Relaxed surfaces of PbLaO2Br (Cmcm)

Miller indices refer to the conventional cell with roughly a = 5.8 Å, b = 13.0 Å, c = 5.9 Å. A slab's termination, or an adsorbate's site, needn't be the most stable one. Unless it was free, the lattice is the bulk crystal's, which may come from another functional.

A (010) slab (4 Br, 4 La, 8 O and 4 Pb atoms), relaxed in r2SCAN+rVV10:
20
Lattice="5.7602 0 0 0 5.8037 0 0 0 28.119" pbc="T T F"
Br 0 1.451 8.015
Pb 0 4.353 9.73
La 2.88 1.451 9.771
O 1.489 2.92 10.925
O 4.271 2.92 10.925
O 1.489 5.786 10.925
O 4.271 5.786 10.925
Pb 0 1.451 12.037
La 2.88 4.353 12.145
Br 2.88 1.451 14.051
Br 0 4.353 14.068
La 0 1.451 15.974
Pb 2.88 4.353 16.082
O 1.391 0.018 17.194
O 4.369 0.018 17.194
O 1.391 2.884 17.194
O 4.369 2.884 17.194
La 0 4.353 18.348
Pb 2.88 1.451 18.389
Br 2.88 4.353 20.104

A (010) slab (6 Br, 6 La, 12 O and 6 Pb atoms), relaxed in r2SCAN+rVV10 with the first 12 atoms held:
30
Lattice="5.7602 0 0 0 5.8037 0 0 0 34.3616" pbc="T T F"
Br 2.88 1.451 14.063
Br 0 4.353 14.056
La 0 1.451 15.997
Pb 2.88 4.353 16.033
O 1.41 0 17.181
O 4.351 0 17.181
O 1.41 2.902 17.181
O 4.351 2.902 17.181
Pb 2.88 1.451 18.329
La 0 4.353 18.365
Br 0 1.451 20.305
Br 2.88 4.353 20.299
Br 0 1.451 8.015
Pb 0 4.353 9.73
La 2.88 1.451 9.771
O 1.489 2.92 10.925
O 4.271 2.92 10.925
O 1.489 5.786 10.925
O 4.271 5.786 10.925
Pb 0 1.451 12.037
La 2.88 4.353 12.145
La 2.88 1.451 22.217
Pb 0 4.353 22.325
O 1.489 0.018 23.436
O 4.271 0.018 23.436
O 1.489 2.884 23.436
O 4.271 2.884 23.436
Pb 0 1.451 24.631
La 2.88 4.353 24.591
Br 0 4.353 26.346
